Relaxed structures: Fm-3m Ag(111) on R-3m NiCl2(0001)

4 cells of Ag(111) on 3 of NiCl2(0001), with [1-10] along [01-10]; the film is strained by +3.4% and +3.4% in the plane and −2.5% along its normal. The learned potential PET-MAD placed the film on the substrate, for up to three pairs of terminations. DFT then relaxed up to 6 Å on each side of the interface, with the rest of the substrate held and the rest of the film rigid, and the same atoms of each slab alone.

The interface (Ag20Cl24Ni12), relaxed in r2SCAN+rVV10:
56
Lattice="0 5.9685 0 -5.1689 -2.9843 0 0 0 46.08" pbc="T T F"
Cl -1.723 -0.995 7.049
Cl -3.446 1.99 7.049
Cl 0 1.989 7.049
Ni -3.446 0 8.368
Ni 0 0 8.368
Ni -1.723 2.984 8.368
Cl -3.446 -1.99 9.687
Cl -1.723 0.995 9.687
Cl 0 3.979 9.687
Cl -3.446 0 12.748
Cl 0 0 12.748
Cl -1.723 2.984 12.748
Ni -3.446 -1.99 14.067
Ni -1.723 0.995 14.067
Ni 0 3.979 14.067
Cl -1.723 -0.995 15.385
Cl -3.446 1.99 15.385
Cl 0 1.99 15.385
Cl -3.446 -1.99 18.446
Cl -1.723 0.995 18.446
Cl 0 3.979 18.446
Ni -1.723 -0.995 19.765
Ni -3.446 1.99 19.765
Ni 0 1.99 19.765
Cl -3.446 0 21.084
Cl 0 0 21.084
Cl -1.723 2.984 21.084
Cl -3.445 1.99 24.196
Cl -0.001 1.991 24.196
Cl -1.724 4.972 24.199
Ni -5.168 -2.984 25.497
Ni -3.446 0.001 25.499
Ni -1.722 2.982 25.501
Cl -3.451 -1.988 26.866
Cl -5.162 0.997 26.867
Cl -1.719 0.988 26.866
Ag -4.165 -1.773 29.825
Ag -1.598 -0.264 29.837
Ag -4.197 1.214 29.83
Ag -1.594 2.702 29.848
Ag -3.321 -0.276 32.101
Ag -0.725 1.215 32.105
Ag -3.322 2.702 32.103
Ag -0.739 4.202 32.106
Ag -5.051 -0.294 34.384
Ag -2.467 1.198 34.384
Ag -5.051 2.691 34.384
Ag -2.467 4.183 34.384
Ag -4.189 -1.789 36.672
Ag -1.605 -0.297 36.672
Ag -4.189 1.195 36.672
Ag -1.605 2.687 36.672
Ag -3.329 -0.295 38.961
Ag -0.744 1.198 38.961
Ag -3.329 2.69 38.961
Ag -0.744 4.182 38.961

The strained slab of Fm-3m Ag(111) alone (Ag20), relaxed in r2SCAN+rVV10:
20
Lattice="0 5.9685 0 -5.1689 -2.9843 0 0 0 22.4" pbc="T T F"
Ag -4.182 -1.773 6.627
Ag -1.599 -0.28 6.628
Ag -4.183 1.212 6.627
Ag -1.597 2.704 6.629
Ag -3.319 -0.279 8.914
Ag -0.732 1.211 8.911
Ag -3.32 2.702 8.912
Ag -0.737 4.195 8.914
Ag -5.044 -0.283 11.197
Ag -2.459 1.209 11.197
Ag -5.044 2.701 11.197
Ag -2.459 4.194 11.197
Ag -4.182 -1.778 13.485
Ag -1.597 -0.286 13.485
Ag -4.182 1.206 13.485
Ag -1.597 2.698 13.485
Ag -3.321 -0.283 15.774
Ag -0.737 1.209 15.774
Ag -3.321 2.701 15.774
Ag -0.737 4.193 15.774
